Relaxed structures from a DFT study of atomic Si adsorbed on Si-terminated C49-TiSi2(021) (axes a < c < b)

They can include metastable forms and reference structures, such as a clean host or a free molecule. Learned potentials proposed many of the starting structures, and made any amorphous part.

A slab (Si61Ti30), relaxed in rev-vdW-DF2 with the first 50 atoms held:
91
Lattice="11.7086 0 0 -1.6479 11.592 0 0 0 22.5" pbc="T T F"
Si 1.822 2.099 6
Si 10.859 4.418 6
Si 8.188 6.736 6
Si 5.517 9.055 6
Si 2.845 11.373 6
Si 8.806 2.053 6.371
Si 6.135 4.371 6.371
Si 3.464 6.689 6.371
Si 0.793 9.008 6.371
Si 9.83 11.326 6.371
Ti 7.108 0.096 7.026
Ti 4.437 2.414 7.026
Ti 1.766 4.732 7.026
Ti -0.906 7.051 7.026
Ti 8.132 9.369 7.026
Ti 11.299 2.226 7.299
Ti 8.627 4.544 7.299
Ti 5.956 6.863 7.299
Ti 3.285 9.181 7.299
Ti 0.614 11.499 7.299
Si 9.6 0.269 7.954
Si 6.929 2.587 7.954
Si 4.258 4.906 7.954
Si 1.586 7.224 7.954
Si -1.085 9.543 7.954
Si 4.876 0.222 8.325
Si 2.205 2.541 8.325
Si -0.466 4.859 8.325
Si 8.571 7.177 8.325
Si 5.9 9.496 8.325
Si 0.732 0.844 9.162
Si 9.77 3.162 9.162
Si 7.098 5.481 9.162
Si 4.427 7.799 9.162
Si 1.756 10.117 9.162
Si 7.717 0.797 9.533
Si 5.045 3.115 9.533
Si 2.374 5.434 9.533
Si -0.297 7.752 9.533
Si 8.74 10.07 9.533
Ti 3.347 1.158 10.188
Ti 0.676 3.477 10.188
Ti 9.713 5.795 10.188
Ti 7.042 8.114 10.188
Ti 4.371 10.432 10.188
Ti 10.209 0.97 10.46
Ti 7.538 3.289 10.46
Ti 4.866 5.607 10.46
Ti 2.195 7.926 10.46
Ti -0.476 10.244 10.46
Si 5.84 1.332 11.145
Si 3.168 3.662 11.125
Si 0.499 5.973 11.128
Si 9.538 8.29 11.128
Si 6.873 10.607 11.126
Si 1.155 1.315 11.516
Si 10.194 3.646 11.516
Si 7.518 5.969 11.516
Si 4.834 8.284 11.516
Si 2.17 10.595 11.529
Si 8.728 1.953 12.319
Si 6.048 4.28 12.32
Si 3.371 6.591 12.328
Si 9.746 11.221 12.328
Si 0.717 8.92 12.362
Si 3.908 1.868 12.777
Si 1.253 4.143 12.8
Si 10.295 6.466 12.795
Si 7.62 8.78 12.8
Si 4.993 11.088 12.778
Ti 11.267 2.166 13.338
Ti 8.588 4.499 13.335
Ti 5.901 6.823 13.338
Ti 3.251 9.14 13.389
Ti 0.579 11.459 13.389
Ti 6.49 2.081 13.591
Ti 3.789 4.381 13.612
Ti 1.116 6.671 13.589
Ti 10.142 8.999 13.589
Ti 7.499 11.323 13.612
Si 4.861 0.21 14.284
Si -0.555 4.765 14.344
Si 8.49 7.077 14.344
Si 2.117 2.468 14.353
Si 5.84 9.398 14.352
Si 8.901 2.151 14.633
Si 6.219 4.479 14.634
Si 3.52 6.787 14.647
Si 9.919 11.396 14.648
Si 0.807 9.027 14.725
Si 2.159 10.539 15.833

A slab (Si61Ti30), relaxed in rev-vdW-DF2 with the first 50 atoms held:
91
Lattice="11.7086 0 0 -1.6479 11.592 0 0 0 22.5" pbc="T T F"
Si 1.822 2.099 6
Si 10.859 4.418 6
Si 8.188 6.736 6
Si 5.517 9.055 6
Si 2.845 11.373 6
Si 8.806 2.053 6.371
Si 6.135 4.371 6.371
Si 3.464 6.689 6.371
Si 0.793 9.008 6.371
Si 9.83 11.326 6.371
Ti 7.108 0.096 7.026
Ti 4.437 2.414 7.026
Ti 1.766 4.732 7.026
Ti -0.906 7.051 7.026
Ti 8.132 9.369 7.026
Ti 11.299 2.226 7.299
Ti 8.627 4.544 7.299
Ti 5.956 6.863 7.299
Ti 3.285 9.181 7.299
Ti 0.614 11.499 7.299
Si 9.6 0.269 7.954
Si 6.929 2.587 7.954
Si 4.258 4.906 7.954
Si 1.586 7.224 7.954
Si -1.085 9.543 7.954
Si 4.876 0.222 8.325
Si 2.205 2.541 8.325
Si -0.466 4.859 8.325
Si 8.571 7.177 8.325
Si 5.9 9.496 8.325
Si 0.732 0.844 9.162
Si 9.77 3.162 9.162
Si 7.098 5.481 9.162
Si 4.427 7.799 9.162
Si 1.756 10.117 9.162
Si 7.717 0.797 9.533
Si 5.045 3.115 9.533
Si 2.374 5.434 9.533
Si -0.297 7.752 9.533
Si 8.74 10.07 9.533
Ti 3.347 1.158 10.188
Ti 0.676 3.477 10.188
Ti 9.713 5.795 10.188
Ti 7.042 8.114 10.188
Ti 4.371 10.432 10.188
Ti 10.209 0.97 10.46
Ti 7.538 3.289 10.46
Ti 4.866 5.607 10.46
Ti 2.195 7.926 10.46
Ti -0.476 10.244 10.46
Si 5.84 1.343 11.126
Si 3.17 3.655 11.128
Si 0.501 5.971 11.128
Si 9.545 8.289 11.125
Si 6.863 10.606 11.144
Si 1.156 1.327 11.516
Si 10.189 3.65 11.516
Si 7.505 5.965 11.516
Si 4.841 8.276 11.529
Si 2.178 10.588 11.515
Si 8.719 1.961 12.32
Si 6.042 4.272 12.328
Si 0.708 8.902 12.328
Si 9.752 11.227 12.32
Si 3.387 6.602 12.361
Si 3.925 1.824 12.801
Si 1.258 4.147 12.795
Si 10.291 6.461 12.801
Si 7.665 8.768 12.777
Si 4.932 11.14 12.779
Ti 11.259 2.18 13.334
Ti 8.572 4.503 13.338
Ti 0.582 11.438 13.338
Ti 5.921 6.823 13.389
Ti 3.248 9.142 13.389
Ti 6.46 2.062 13.612
Ti 3.787 4.352 13.589
Ti 1.105 6.68 13.589
Ti 10.17 9.004 13.611
Ti 7.513 11.354 13.59
Si 2.116 2.446 14.344
Si -0.548 4.757 14.344
Si 5.89 9.479 14.285
Si 4.787 0.148 14.353
Si 8.511 7.079 14.353
Si 8.889 2.159 14.634
Si 6.191 4.468 14.648
Si 0.881 9.076 14.648
Si 9.924 11.423 14.634
Si 3.482 6.706 14.723
Si 4.786 8.26 15.833

A slab (Si61Ti30), relaxed in rev-vdW-DF2 with the first 50 atoms held:
91
Lattice="11.7086 0 0 -1.6479 11.592 0 0 0 22.5" pbc="T T F"
Si 1.822 2.099 6
Si 10.859 4.418 6
Si 8.188 6.736 6
Si 5.517 9.055 6
Si 2.845 11.373 6
Si 8.806 2.053 6.371
Si 6.135 4.371 6.371
Si 3.464 6.689 6.371
Si 0.793 9.008 6.371
Si 9.83 11.326 6.371
Ti 7.108 0.096 7.026
Ti 4.437 2.414 7.026
Ti 1.766 4.732 7.026
Ti -0.906 7.051 7.026
Ti 8.132 9.369 7.026
Ti 11.299 2.226 7.299
Ti 8.627 4.544 7.299
Ti 5.956 6.863 7.299
Ti 3.285 9.181 7.299
Ti 0.614 11.499 7.299
Si 9.6 0.269 7.954
Si 6.929 2.587 7.954
Si 4.258 4.906 7.954
Si 1.586 7.224 7.954
Si -1.085 9.543 7.954
Si 4.876 0.222 8.325
Si 2.205 2.541 8.325
Si -0.466 4.859 8.325
Si 8.571 7.177 8.325
Si 5.9 9.496 8.325
Si 0.732 0.844 9.162
Si 9.77 3.162 9.162
Si 7.098 5.481 9.162
Si 4.427 7.799 9.162
Si 1.756 10.117 9.162
Si 7.717 0.797 9.533
Si 5.045 3.115 9.533
Si 2.374 5.434 9.533
Si -0.297 7.752 9.533
Si 8.74 10.07 9.533
Ti 3.347 1.158 10.188
Ti 0.676 3.477 10.188
Ti 9.713 5.795 10.188
Ti 7.042 8.114 10.188
Ti 4.371 10.432 10.188
Ti 10.209 0.97 10.46
Ti 7.538 3.289 10.46
Ti 4.866 5.607 10.46
Ti 2.195 7.926 10.46
Ti -0.476 10.244 10.46
Si 5.839 1.331 11.133
Si 3.171 3.652 11.135
Si 0.518 5.965 11.108
Si 9.528 8.307 11.108
Si 6.864 10.608 11.135
Si 1.144 1.32 11.523
Si 10.17 3.617 11.501
Si 7.492 5.941 11.501
Si 4.841 8.274 11.523
Si 2.167 10.591 11.527
Si 8.707 1.94 12.33
Si 6.037 4.257 12.33
Si 3.38 6.58 12.327
Si 0.697 8.897 12.342
Si 9.733 11.228 12.327
Si 10.306 6.478 12.676
Si 3.917 1.814 12.807
Si 1.273 4.146 12.831
Si 7.62 8.799 12.831
Si 4.939 11.089 12.807
Ti 8.599 4.512 13.343
Ti 11.253 2.181 13.375
Ti 5.918 6.811 13.375
Ti 3.226 9.114 13.37
Ti 0.555 11.432 13.369
Ti 1.129 6.677 13.546
Ti 10.147 9.012 13.546
Ti 6.456 2.043 13.604
Ti 3.787 4.361 13.613
Ti 7.479 11.318 13.613
Si -0.629 4.809 14.285
Si 8.545 7.01 14.285
Si 4.796 0.13 14.368
Si 2.124 2.441 14.368
Si 5.813 9.402 14.369
Si 3.548 6.763 14.647
Si 9.891 11.419 14.646
Si 8.868 2.138 14.65
Si 6.211 4.444 14.65
Si 0.849 9.072 14.711
Si -0.807 7.163 15.419

A slab (Si61Ti30), relaxed in rev-vdW-DF2 with the first 50 atoms held:
91
Lattice="11.7086 0 0 -1.6479 11.592 0 0 0 22.5" pbc="T T F"
Si 1.822 2.099 6
Si 10.859 4.418 6
Si 8.188 6.736 6
Si 5.517 9.055 6
Si 2.845 11.373 6
Si 8.806 2.053 6.371
Si 6.135 4.371 6.371
Si 3.464 6.689 6.371
Si 0.793 9.008 6.371
Si 9.83 11.326 6.371
Ti 7.108 0.096 7.026
Ti 4.437 2.414 7.026
Ti 1.766 4.732 7.026
Ti -0.906 7.051 7.026
Ti 8.132 9.369 7.026
Ti 11.299 2.226 7.299
Ti 8.627 4.544 7.299
Ti 5.956 6.863 7.299
Ti 3.285 9.181 7.299
Ti 0.614 11.499 7.299
Si 9.6 0.269 7.954
Si 6.929 2.587 7.954
Si 4.258 4.906 7.954
Si 1.586 7.224 7.954
Si -1.085 9.543 7.954
Si 4.876 0.222 8.325
Si 2.205 2.541 8.325
Si -0.466 4.859 8.325
Si 8.571 7.177 8.325
Si 5.9 9.496 8.325
Si 0.732 0.844 9.162
Si 9.77 3.162 9.162
Si 7.098 5.481 9.162
Si 4.427 7.799 9.162
Si 1.756 10.117 9.162
Si 7.717 0.797 9.533
Si 5.045 3.115 9.533
Si 2.374 5.434 9.533
Si -0.297 7.752 9.533
Si 8.74 10.07 9.533
Ti 3.347 1.158 10.188
Ti 0.676 3.477 10.188
Ti 9.713 5.795 10.188
Ti 7.042 8.114 10.188
Ti 4.371 10.432 10.188
Ti 10.209 0.97 10.46
Ti 7.538 3.289 10.46
Ti 4.866 5.607 10.46
Ti 2.195 7.926 10.46
Ti -0.476 10.244 10.46
Si 5.841 1.336 11.132
Si 3.169 3.654 11.134
Si 0.501 5.97 11.134
Si 9.538 8.29 11.132
Si 6.868 10.612 11.145
Si 1.137 1.315 11.521
Si 10.179 3.629 11.521
Si 7.512 5.965 11.512
Si 4.846 8.282 11.514
Si 2.177 10.595 11.512
Si 8.713 1.926 12.342
Si 6.038 4.27 12.317
Si 3.376 6.588 12.325
Si 0.706 8.898 12.317
Si 9.718 11.216 12.342
Si 3.917 1.827 12.806
Si 1.255 4.145 12.802
Si 10.295 6.454 12.806
Si 7.63 8.774 12.813
Si 4.942 11.107 12.813
Ti 8.577 4.507 13.336
Ti 5.907 6.812 13.336
Ti 3.241 9.125 13.336
Ti 0.584 11.444 13.336
Ti 11.257 2.178 13.385
Ti 6.446 2.065 13.592
Ti 3.784 4.365 13.606
Ti 1.118 6.679 13.606
Ti 10.175 8.991 13.592
Ti 7.464 11.299 13.612
Si 5.812 9.395 14.348
Si 4.796 0.153 14.366
Si 2.128 2.45 14.359
Si -0.545 4.77 14.359
Si 8.514 7.089 14.366
Si 6.2 4.485 14.631
Si 3.543 6.78 14.64
Si 0.897 9.088 14.631
Si 8.819 2.224 14.684
Si 9.998 11.363 14.684
Si 10.207 0.968 16.001
